Relaxed point defects in BiSb3Al4 (I-42m)

Each is one defect in a periodic cell, named by the atoms that it adds and removes. Nearby atoms may have rearranged, and its site needn't be the most stable one. Unless it was free, the lattice is the bulk crystal's, which may come from another functional.

One interstitial H atom (Al24Bi6HSb18, charge +1), loosely relaxed in r2SCAN:
49
Lattice="3.1153 -9.346 -6.2066 3.1153 9.346 -6.2066 9.346 -3.1153 6.2066" pbc="T T T"
Sb 6.245 -3.144 -9.309
Sb 9.363 -0.023 -9.314
Sb 6.209 3.125 -9.31
Al 4.677 -4.705 -7.79
Al 7.752 -1.522 -7.79
Al 4.704 1.516 -7.789
Sb 6.237 -6.227 -6.249
Bi 9.325 -3.123 -6.23
Sb 6.238 0.002 -6.232
Sb 12.455 -0.006 -6.217
Sb 6.223 6.213 -6.218
H 14.682 -3.998 -5.64
Al 4.721 -1.545 -4.685
Al 10.909 -1.536 -4.669
Al 4.684 4.679 -4.666
Al 7.747 -4.701 -4.643
Al 7.756 1.531 -4.649
Al 4.779 -7.685 -4.548
Al 13.78 -4.903 -4.482
Sb 3.146 0.012 -3.187
Sb 9.329 -6.243 -3.132
Sb 6.213 -3.125 -3.127
Sb 12.422 -3.098 -3.102
Sb 9.339 -0.009 -3.138
Sb 6.224 3.118 -3.133
Al 10.808 -10.784 -1.702
Al 1.684 -1.66 -1.705
Al 7.818 -7.821 -1.581
Al 4.644 -4.65 -1.579
Al 10.843 -4.658 -1.59
Al 7.809 -1.594 -1.613
Al 4.646 1.58 -1.609
Al 10.873 1.562 -1.605
Al 7.789 4.662 -1.604
Bi 0.313 0.304 -0.335
Sb 9.289 3.071 -0.075
Bi 6.226 -6.243 -0.021
Bi 12.444 -6.23 -0.026
Sb 9.325 -3.119 -0.037
Bi 6.211 -0.024 -0.047
Bi 12.452 -0.013 -0.036
Al 7.813 -4.648 1.534
Al 4.636 -1.592 1.542
Al 10.858 -1.595 1.522
Al 7.765 1.579 1.522
Al 10.872 -7.817 1.551
Sb 9.352 0.037 3.022
Sb 9.324 -6.241 3.066
Sb 6.22 -3.132 3.06

One interstitial H atom (Al24Bi6HSb18, charge -1), loosely relaxed in r2SCAN:
49
Lattice="3.1153 -9.346 -6.2066 3.1153 9.346 -6.2066 9.346 -3.1153 6.2066" pbc="T T T"
Sb 6.293 -3.208 -9.312
Al 4.775 -4.772 -7.762
Al 7.781 -1.554 -7.818
Al 4.722 1.516 -7.818
Bi 9.352 -3.167 -6.254
Bi 3.151 -3.122 -6.266
Sb 6.257 -6.297 -6.176
Sb 6.234 -0.034 -6.247
Bi 15.421 -3.315 -6.043
Al 4.655 -7.849 -4.698
Al 10.935 -1.553 -4.702
Al 7.772 1.503 -4.679
Al 4.747 4.691 -4.709
Al 7.751 -4.708 -4.634
Al 4.694 -1.54 -4.636
Al 11.346 -7.395 -4.355
Al 13.602 -5.137 -4.356
H 12.477 -6.263 -3.54
Sb 9.348 -0.052 -3.165
Sb 6.215 3.074 -3.174
Sb 6.244 -9.371 -3.149
Sb 3.139 -6.251 -3.148
Sb 9.33 -6.186 -3.077
Sb 6.256 -3.09 -3.105
Sb 12.418 -3.1 -3.105
Sb 3.139 -0.01 -3.075
Al 10.934 1.532 -1.709
Al 7.796 4.649 -1.701
Al 7.825 -7.843 -1.608
Al 4.658 -4.648 -1.614
Al 10.938 -10.97 -1.523
Al 10.845 -4.606 -1.545
Al 1.544 -1.545 -1.529
Al 7.787 -1.523 -1.515
Al 4.721 1.537 -1.525
Sb 9.368 3.084 -0.268
Sb 9.372 -9.365 -0.046
Bi 6.247 -6.241 -0.032
Sb 3.162 -3.091 -0.045
Sb 9.338 -3.088 0.022
Bi 12.474 -0.011 -0.05
Bi 6.422 0.18 0.149
Al 10.912 -7.824 1.522
Al 4.724 -1.521 1.483
Al 7.82 -4.648 1.567
Al 10.92 -1.597 1.58
Sb 9.404 -6.228 3.047
Sb 6.238 -3.088 3.059
Sb 9.41 -0.07 3.152

One interstitial H atom (Al24Bi6HSb18, atomic moments summing to 0.5 μB), loosely relaxed in r2SCAN:
49
Lattice="3.1153 -9.346 -6.2066 3.1153 9.346 -6.2066 9.346 -3.1153 6.2066" pbc="T T T"
Sb 6.21 -3.174 -9.301
Sb 6.202 3.089 -9.337
Al 4.681 -4.746 -7.783
Al 7.753 -1.553 -7.826
Al 4.676 1.504 -7.802
Sb 6.252 -0.007 -6.274
Sb 6.283 -6.194 -6.217
Bi 9.347 -3.104 -6.233
Sb 12.444 -0.022 -6.224
Sb 6.2 6.189 -6.232
H 14.792 -3.833 -5.317
Al 4.747 -1.541 -4.708
Al 7.747 1.517 -4.663
Al 4.662 4.671 -4.655
Al 4.771 -7.697 -4.632
Al 7.788 -4.675 -4.637
Al 10.916 -1.539 -4.643
Al 13.857 -4.808 -4.515
Sb 3.161 -0.028 -3.193
Sb 9.3 6.219 -3.151
Sb 6.223 -9.376 -3.147
Sb 9.331 -6.247 -3.121
Sb 6.215 -3.13 -3.13
Sb 12.382 -3.131 -3.074
Sb 9.325 -0.013 -3.127
Sb 6.213 3.101 -3.14
Sb 12.435 3.082 -3.149
Al 10.803 -10.808 -1.699
Al 1.657 -1.666 -1.7
Al 7.8 -7.845 -1.598
Al 4.624 -4.67 -1.601
Al 10.825 -4.668 -1.554
Al 7.796 -1.601 -1.594
Al 4.625 1.574 -1.606
Al 10.86 1.565 -1.591
Al 7.785 4.646 -1.607
Bi 0.427 0.413 -0.507
Sb 9.326 3.122 -0.065
Bi 6.22 -6.249 -0.034
Bi 12.457 -6.248 -0.024
Sb 9.305 -3.131 -0.003
Bi 6.208 -0.008 -0.042
Bi 12.435 -0.032 -0.024
Al 10.867 -7.834 1.538
Al 4.62 -1.599 1.512
Al 7.788 1.622 1.496
Al 7.786 -4.658 1.556
Al 10.847 -1.61 1.563
Sb 9.315 0.049 3.012
